Relaxed structures from a DFT study of Fe on Ga's site in Ga2O3 (C2/m)

They can include metastable forms and reference structures, such as a clean host or a free molecule. Learned potentials proposed many of the starting structures, and made any amorphous part.

A periodic cell (FeGa67O102, charge +1, net moment 4 μB), relaxed in HSE06:
170
Lattice="-3.3507 -4.5598 -11.2842 -1.3888 -12.1593 5.641 -10.8679 6.0797 -5.6454" pbc="T T T"
Ga -13.527 1.521 -15.263
O -13.073 -4.555 -13.485
O -13.068 -1.519 -13.49
O -13.067 1.52 -13.49
Ga -10.172 -0.009 -12.951
Ga -10.175 -3.042 -12.948
O -9.183 -1.525 -12.66
O -9.191 -4.56 -12.64
Ga -13.413 -6.073 -12.324
Ga -13.402 -3.037 -12.329
Ga -13.4 0 -12.333
O -11.508 0.002 -11.651
O -11.516 -6.079 -11.634
O -5.394 -4.567 -11.643
O -11.51 -3.045 -11.641
O -13.576 -7.597 -10.911
O -7.441 -6.09 -10.916
O -13.567 -4.561 -10.917
O -7.442 -3.046 -10.919
O -13.562 -1.52 -10.924
Ga -5.549 -6.08 -10.251
Ga -11.683 -10.644 -10.24
Ga -11.689 -7.606 -10.24
Ga -11.674 -4.566 -10.234
Ga -5.563 -3.048 -10.231
Ga -11.669 -1.526 -10.238
Ga -11.673 1.517 -10.243
O -9.772 -7.625 -9.903
O -3.645 -6.081 -9.907
O -9.752 -4.584 -9.868
O -9.754 -1.528 -9.909
O -9.747 1.533 -9.936
Ga -8.778 -9.146 -9.658
Ga -8.786 -6.116 -9.642
Ga -8.771 -3.05 -9.606
Ga -8.777 0.001 -9.628
O -12.019 -12.162 -9.083
O -12.004 -9.118 -9.068
O -5.913 -7.602 -9.1
O -11.998 -6.094 -9.066
O -5.92 -4.574 -9.071
O -12.004 -3.049 -9.079
O -5.91 -1.524 -9.076
O -12 -0.001 -9.086
O -12.005 3.04 -9.09
O -8.311 -12.191 -7.872
O -8.326 -9.151 -7.875
O -8.322 0 -7.852
O -8.368 -6.191 -7.794
O -8.326 -3.064 -7.826
Ga -5.444 -13.675 -7.306
Ga -5.44 -10.634 -7.314
Ga -11.551 -9.142 -7.303
Ga -5.426 -7.597 -7.346
Ga -11.557 -6.074 -7.297
Ga -5.441 -4.558 -7.3
Ga -11.558 -3.041 -7.302
Ga -5.442 -1.521 -7.302
Ga -11.555 -0.001 -7.308
Ga -11.56 3.041 -7.311
O -4.46 -12.153 -7.007
O -10.556 -10.651 -7.022
O -4.46 -9.111 -7.007
O -10.504 -7.606 -7.005
O -4.458 -6.084 -7.009
O -10.563 -4.566 -7.006
O -4.454 -3.041 -7.013
O -10.57 -1.523 -7.013
O -10.571 1.522 -7.023
O -10.577 4.564 -7.022
Ga -8.664 -13.7 -6.696
Ga -8.649 -10.689 -6.737
Fe -8.662 -7.624 -6.688
Ga -2.537 -3.038 -6.693
Ga -8.663 -1.512 -6.688
Ga -8.664 1.523 -6.696
Ga -8.682 -4.531 -6.607
O -6.85 -7.598 -6.082
O -6.785 -13.679 -6.004
O -6.797 -10.616 -6.015
O -12.888 -9.11 -6.017
O -12.896 -6.092 -6.015
O -6.789 -4.573 -6.003
O -6.781 -1.522 -6.001
O -6.783 1.522 -6.011
O -8.828 -12.146 -5.295
O -8.837 -9.02 -5.33
O -2.694 -4.559 -5.283
O -8.831 -3.028 -5.257
O -2.699 -1.523 -5.283
O -8.83 0.004 -5.281
O -8.829 3.045 -5.287
O -8.829 -6.029 -5.237
Ga -6.953 -12.171 -4.597
Ga -6.932 -9.134 -4.588
Ga -13.078 -7.593 -4.598
Ga -6.958 -6.038 -4.558
Ga -6.939 -3.016 -4.579
Ga -6.945 0.007 -4.594
Ga -6.941 3.038 -4.601
O -5.045 -15.203 -4.265
O -5.047 -12.154 -4.271
O -5.036 -9.115 -4.293
O -11.16 -7.576 -4.292
O -5.043 -6.084 -4.294
O -11.168 -4.542 -4.268
O -5.031 -3.041 -4.275
O -11.163 -1.509 -4.268
O -5.032 -0.006 -4.275
O -11.16 1.525 -4.271
Ga -4.062 -13.679 -3.98
Ga -4.048 -10.64 -3.985
Ga -10.19 -9.093 -3.981
Ga -4.043 -7.597 -3.991
Ga -10.187 -6.056 -3.957
Ga -4.046 -4.563 -3.995
Ga -10.181 -3.025 -3.962
Ga -4.042 -1.522 -3.983
Ga -10.169 0.007 -3.98
Ga -10.166 3.042 -3.985
O -7.313 -10.633 -3.45
O -7.27 -7.599 -3.464
O -7.279 -4.532 -3.417
O -7.284 -1.507 -3.428
O -7.284 1.523 -3.438
O -3.594 -13.679 -2.208
O -3.586 -10.641 -2.214
O -9.707 -9.109 -2.219
O -3.586 -7.603 -2.22
O -9.713 -6.072 -2.193
O -3.587 -4.567 -2.222
O -9.719 -3.033 -2.191
O -3.586 -1.523 -2.207
O -3.583 1.506 -2.21
Ga -6.835 -10.639 -1.67
Ga -6.829 -7.6 -1.672
Ga -6.828 -1.517 -1.654
Ga -6.824 -4.553 -1.643
O -5.845 -12.156 -1.385
O -5.84 -9.121 -1.397
O -5.84 -6.08 -1.387
O -11.974 -4.556 -1.372
O -5.836 -3.034 -1.36
Ga -3.93 -12.159 -1.054
Ga -3.925 -9.122 -1.057
Ga -3.923 -6.085 -1.064
Ga -3.921 -3.048 -1.063
Ga -10.056 -7.596 -1.043
Ga -10.064 -4.554 -1.035
Ga -3.929 -0.006 -1.049
O -2.036 -9.124 -0.368
O -8.167 -7.599 -0.372
O -2.035 -6.082 -0.372
O -8.17 -4.557 -0.351
O -2.038 -3.043 -0.374
O -4.087 -7.605 0.345
O -4.087 -4.568 0.34
O -4.087 -10.647 0.353
O -10.219 -6.074 0.37
Ga -2.208 -10.631 1.049
Ga -2.203 -7.597 1.042
Ga -2.198 -4.565 1.027
O -6.418 -9.134 1.356
O -6.419 -6.1 1.361
Ga -5.428 -7.62 1.639
Ga -5.428 -10.65 1.655
O -2.544 -12.155 2.203
O -2.549 -9.113 2.203
O -2.551 -6.074 2.198
Ga -2.091 -12.156 3.981

A periodic cell (FeGa67O102, charge -1, net moment 4 μB), relaxed in HSE06:
170
Lattice="-3.3507 -4.5598 -11.2842 -1.3888 -12.1593 5.641 -10.8679 6.0797 -5.6454" pbc="T T T"
Ga -13.516 1.518 -15.266
O -13.065 -4.562 -13.497
O -13.068 -1.522 -13.494
O -13.062 1.518 -13.49
Ga -10.184 -3.044 -12.95
Ga -10.184 -0.004 -12.95
O -9.188 -4.559 -12.667
O -9.2 -1.526 -12.657
Ga -13.404 -6.084 -12.339
Ga -13.418 -3.042 -12.337
Ga -13.416 -0.003 -12.333
O -11.517 -6.082 -11.659
O -11.529 -3.039 -11.657
O -11.528 -0.007 -11.651
O -5.383 -4.557 -11.649
O -13.561 -7.602 -10.933
O -7.436 -6.076 -10.93
O -13.574 -4.559 -10.931
O -7.442 -3.046 -10.916
O -13.581 -1.521 -10.927
Ga -11.684 -10.645 -10.246
Ga -11.667 -7.601 -10.239
Ga -5.552 -6.077 -10.232
Ga -11.687 -4.556 -10.249
Ga -5.539 -3.034 -10.243
Ga -11.69 -1.518 -10.245
Ga -11.688 1.52 -10.241
O -9.757 -7.6 -9.903
O -3.635 -6.08 -9.917
O -9.783 -4.551 -9.944
O -9.78 -1.521 -9.916
O -9.787 1.51 -9.905
Ga -8.774 -9.134 -9.611
Ga -8.775 -6.064 -9.614
Ga -8.79 -3.042 -9.618
Ga -8.785 -0.003 -9.628
O -12.033 -12.167 -9.085
O -12.04 -9.129 -9.099
O -5.88 -7.598 -9.077
O -12.041 -6.071 -9.101
O -5.859 -4.547 -9.09
O -12.035 -3.035 -9.088
O -5.878 -1.519 -9.079
O -12.037 0 -9.085
O -12.023 3.044 -9.082
O -8.242 -9.25 -7.896
O -8.242 -5.951 -7.899
O -8.332 0.006 -7.851
O -8.334 -12.189 -7.841
O -8.332 -3.011 -7.848
Ga -5.435 -13.681 -7.305
Ga -5.444 -10.643 -7.306
Ga -11.586 -9.124 -7.319
Ga -5.455 -7.6 -7.289
Ga -11.584 -6.075 -7.321
Ga -5.441 -4.557 -7.307
Ga -11.571 -3.036 -7.313
Ga -5.431 -1.518 -7.304
Ga -11.574 0.003 -7.313
Ga -11.567 3.041 -7.308
O -4.444 -12.163 -7.022
O -10.595 -10.645 -7.024
O -4.453 -9.123 -7.025
O -10.649 -7.6 -7.048
O -4.451 -6.077 -7.024
O -10.593 -4.555 -7.029
O -4.442 -3.037 -7.018
O -10.587 -1.514 -7.022
O -10.584 1.519 -7.018
O -10.579 4.559 -7.018
Ga -8.673 -13.686 -6.676
Ga -8.664 -10.641 -6.689
Fe -8.673 -7.6 -6.712
Ga -8.662 -4.559 -6.694
Ga -2.539 -3.041 -6.683
Ga -8.67 -1.513 -6.688
Ga -8.67 1.521 -6.692
O -6.77 -13.693 -6.003
O -6.753 -10.679 -5.991
O -12.918 -9.131 -6.001
O -12.914 -6.068 -6.001
O -6.752 -4.521 -5.996
O -6.77 -1.503 -6.008
O -6.775 1.521 -6.005
O -6.717 -7.6 -5.942
O -8.83 -12.193 -5.276
O -2.709 -4.561 -5.278
O -8.826 -3.008 -5.285
O -2.695 -1.516 -5.277
O -8.831 0.006 -5.284
O -8.832 3.035 -5.282
O -8.813 -9.253 -5.237
O -8.812 -5.947 -5.24
Ga -6.932 -12.157 -4.598
Ga -6.955 -9.118 -4.602
Ga -13.053 -7.6 -4.604
Ga -6.956 -6.08 -4.603
Ga -6.934 -3.04 -4.603
Ga -6.937 -0.001 -4.602
Ga -6.944 3.037 -4.6
O -5.013 -15.197 -4.272
O -5.013 -12.169 -4.264
O -5.031 -9.126 -4.251
O -11.14 -7.601 -4.276
O -5.033 -6.073 -4.254
O -11.17 -4.554 -4.266
O -5.019 -3.026 -4.267
O -11.155 -1.524 -4.279
O -5.025 0.005 -4.266
O -11.157 1.518 -4.279
Ga -4.021 -13.682 -3.977
Ga -4.041 -10.641 -3.976
Ga -10.16 -9.135 -3.991
Ga -4.056 -7.598 -3.98
Ga -10.156 -6.069 -3.992
Ga -4.049 -4.555 -3.977
Ga -10.165 -3.043 -3.992
Ga -4.031 -1.511 -3.976
Ga -10.174 -0.003 -3.986
Ga -10.173 3.037 -3.983
O -7.253 -10.653 -3.424
O -7.307 -7.6 -3.426
O -7.254 -4.544 -3.429
O -7.276 -1.517 -3.442
O -7.285 1.516 -3.441
O -3.572 -13.68 -2.2
O -3.584 -10.638 -2.199
O -9.727 -9.123 -2.205
O -3.588 -7.597 -2.204
O -9.722 -6.079 -2.207
O -3.582 -4.554 -2.204
O -9.712 -3.042 -2.215
O -3.577 -1.517 -2.203
O -3.587 1.516 -2.198
Ga -6.815 -10.64 -1.655
Ga -6.828 -7.598 -1.664
Ga -6.814 -4.556 -1.659
Ga -6.822 -1.52 -1.668
O -5.829 -12.161 -1.36
O -5.837 -9.115 -1.361
O -5.835 -6.081 -1.372
O -11.963 -4.56 -1.377
O -5.831 -3.033 -1.365
Ga -10.056 -7.6 -1.057
Ga -10.05 -4.559 -1.054
Ga -3.923 -12.159 -1.04
Ga -3.928 -9.114 -1.043
Ga -3.926 -6.075 -1.044
Ga -3.922 -3.037 -1.04
Ga -3.925 -0.003 -1.039
O -2.042 -9.113 -0.364
O -8.172 -7.605 -0.368
O -2.041 -6.08 -0.367
O -8.163 -4.558 -0.371
O -2.035 -3.038 -0.36
O -4.093 -10.632 0.37
O -4.092 -7.597 0.369
O -10.219 -6.085 0.355
O -4.088 -4.559 0.355
Ga -2.203 -10.639 1.048
Ga -2.2 -7.603 1.043
Ga -2.206 -4.56 1.053
O -6.431 -6.088 1.347
O -6.423 -9.118 1.374
Ga -5.431 -10.633 1.669
Ga -5.435 -7.595 1.671
O -2.54 -12.163 2.205
O -2.546 -9.12 2.206
O -2.515 -6.09 2.196
Ga -2.083 -12.159 3.978

A periodic cell (FeGa67O102, net moment 5 μB), relaxed in HSE06:
170
Lattice="-3.3507 -4.5598 -11.2842 -1.3888 -12.1593 5.641 -10.8679 6.0797 -5.6454" pbc="T T T"
Ga -13.519 1.52 -15.267
O -13.061 -4.561 -13.494
O -13.063 -1.52 -13.493
O -13.06 1.522 -13.492
Ga -10.175 -3.041 -12.949
Ga -10.175 -0.002 -12.949
O -9.186 -4.561 -12.66
O -9.188 -1.522 -12.658
Ga -13.404 -6.08 -12.336
Ga -13.402 -3.041 -12.336
Ga -13.401 0.001 -12.334
O -11.515 -6.081 -11.652
O -11.517 -3.04 -11.652
O -11.516 -0.001 -11.65
O -5.387 -4.56 -11.648
O -13.567 -7.6 -10.927
O -7.437 -6.079 -10.927
O -13.568 -4.56 -10.927
O -7.439 -3.041 -10.922
O -13.568 -1.52 -10.926
Ga -11.682 -10.643 -10.245
Ga -11.68 -7.6 -10.244
Ga -5.55 -6.08 -10.237
Ga -11.683 -4.557 -10.245
Ga -5.55 -3.04 -10.239
Ga -11.681 -1.519 -10.241
Ga -11.681 1.52 -10.24
O -9.767 -7.6 -9.91
O -3.638 -6.08 -9.912
O -9.772 -4.555 -9.921
O -9.77 -1.519 -9.915
O -9.771 1.519 -9.914
Ga -8.783 -9.127 -9.639
Ga -8.783 -6.073 -9.64
Ga -8.781 -3.038 -9.624
Ga -8.782 0 -9.624
O -12.022 -12.161 -9.083
O -12.025 -9.122 -9.09
O -5.891 -7.599 -9.076
O -12.025 -6.077 -9.09
O -5.889 -4.559 -9.082
O -12.022 -3.039 -9.084
O -5.891 -1.521 -9.081
O -12.023 0 -9.083
O -12.019 3.041 -9.082
O -8.319 -9.143 -7.865
O -8.319 -6.057 -7.866
O -8.327 -12.165 -7.847
O -8.327 -3.035 -7.849
O -8.324 0.002 -7.849
Ga -5.436 -13.679 -7.305
Ga -5.435 -10.641 -7.306
Ga -11.581 -9.125 -7.313
Ga -5.425 -7.599 -7.301
Ga -11.581 -6.074 -7.313
Ga -5.435 -4.558 -7.307
Ga -11.565 -3.039 -7.309
Ga -5.436 -1.519 -7.306
Ga -11.565 0.001 -7.308
Ga -11.563 3.04 -7.307
O -4.447 -12.16 -7.017
O -10.579 -10.638 -7.021
O -4.444 -9.123 -7.017
O -10.604 -7.6 -7.03
O -4.443 -6.075 -7.017
O -10.58 -4.562 -7.022
O -4.447 -3.038 -7.016
O -10.578 -1.519 -7.018
O -10.577 1.52 -7.017
O -10.576 4.56 -7.018
Ga -8.665 -13.683 -6.689
Ga -8.667 -10.649 -6.683
Fe -8.669 -7.6 -6.718
Ga -8.668 -4.55 -6.684
Ga -2.538 -3.04 -6.687
Ga -8.665 -1.516 -6.691
Ga -8.665 1.521 -6.691
O -6.776 -13.681 -6.006
O -6.775 -10.643 -6.008
O -12.909 -9.122 -6.006
O -6.751 -7.6 -5.992
O -12.91 -6.077 -6.006
O -6.775 -4.556 -6.009
O -6.776 -1.518 -6.007
O -6.776 1.52 -6.007
O -8.829 -12.164 -5.28
O -8.823 -9.146 -5.271
O -8.824 -6.053 -5.272
O -2.7 -4.559 -5.279
O -8.829 -3.035 -5.282
O -2.699 -1.519 -5.279
O -8.828 0.001 -5.282
O -8.828 3.039 -5.282
Ga -6.938 -12.16 -4.597
Ga -6.938 -9.12 -4.596
Ga -13.066 -7.599 -4.599
Ga -6.939 -6.079 -4.597
Ga -6.938 -3.039 -4.599
Ga -6.94 0 -4.599
Ga -6.941 3.039 -4.598
O -5.027 -15.199 -4.271
O -5.025 -12.161 -4.271
O -5.026 -9.122 -4.267
O -11.152 -7.599 -4.279
O -5.027 -6.078 -4.268
O -11.16 -4.558 -4.274
O -5.027 -3.038 -4.272
O -11.157 -1.519 -4.274
O -5.029 0 -4.271
O -11.156 1.52 -4.273
Ga -4.038 -13.68 -3.98
Ga -4.039 -10.641 -3.98
Ga -10.168 -9.123 -3.982
Ga -4.041 -7.6 -3.982
Ga -10.168 -6.076 -3.983
Ga -4.04 -4.559 -3.981
Ga -10.17 -3.039 -3.984
Ga -4.04 -1.519 -3.981
Ga -10.169 0 -3.984
Ga -10.168 3.04 -3.983
O -7.274 -10.642 -3.438
O -7.283 -7.599 -3.438
O -7.274 -4.556 -3.439
O -7.28 -1.52 -3.441
O -7.281 1.519 -3.44
O -3.581 -13.679 -2.205
O -3.582 -10.641 -2.204
O -9.715 -9.12 -2.207
O -3.584 -7.6 -2.206
O -9.714 -6.079 -2.207
O -3.582 -4.559 -2.207
O -9.712 -3.04 -2.21
O -3.582 -1.52 -2.207
O -3.584 1.519 -2.206
Ga -6.823 -10.639 -1.663
Ga -6.824 -7.599 -1.664
Ga -6.822 -4.559 -1.665
Ga -6.824 -1.52 -1.667
O -5.836 -12.16 -1.372
O -5.836 -9.119 -1.373
O -5.835 -6.079 -1.374
O -11.965 -4.559 -1.377
O -5.835 -3.039 -1.371
Ga -10.054 -7.6 -1.051
Ga -3.923 -6.08 -1.05
Ga -10.053 -4.56 -1.051
Ga -3.922 -3.04 -1.051
Ga -3.927 -12.16 -1.045
Ga -3.925 -9.119 -1.047
Ga -3.923 -0.001 -1.049
O -2.037 -9.119 -0.364
O -8.166 -7.601 -0.367
O -2.037 -6.079 -0.364
O -8.164 -4.559 -0.368
O -2.036 -3.039 -0.362
O -4.09 -10.638 0.363
O -4.089 -7.599 0.362
O -10.218 -6.081 0.358
O -4.086 -4.559 0.357
Ga -2.203 -10.638 1.047
Ga -2.201 -7.599 1.045
Ga -2.2 -4.559 1.047
O -6.419 -9.12 1.37
O -6.421 -6.085 1.364
Ga -5.431 -10.639 1.661
Ga -5.43 -7.602 1.661
O -2.54 -12.16 2.204
O -2.543 -9.118 2.204
O -2.539 -6.08 2.203
Ga -2.084 -12.159 3.979
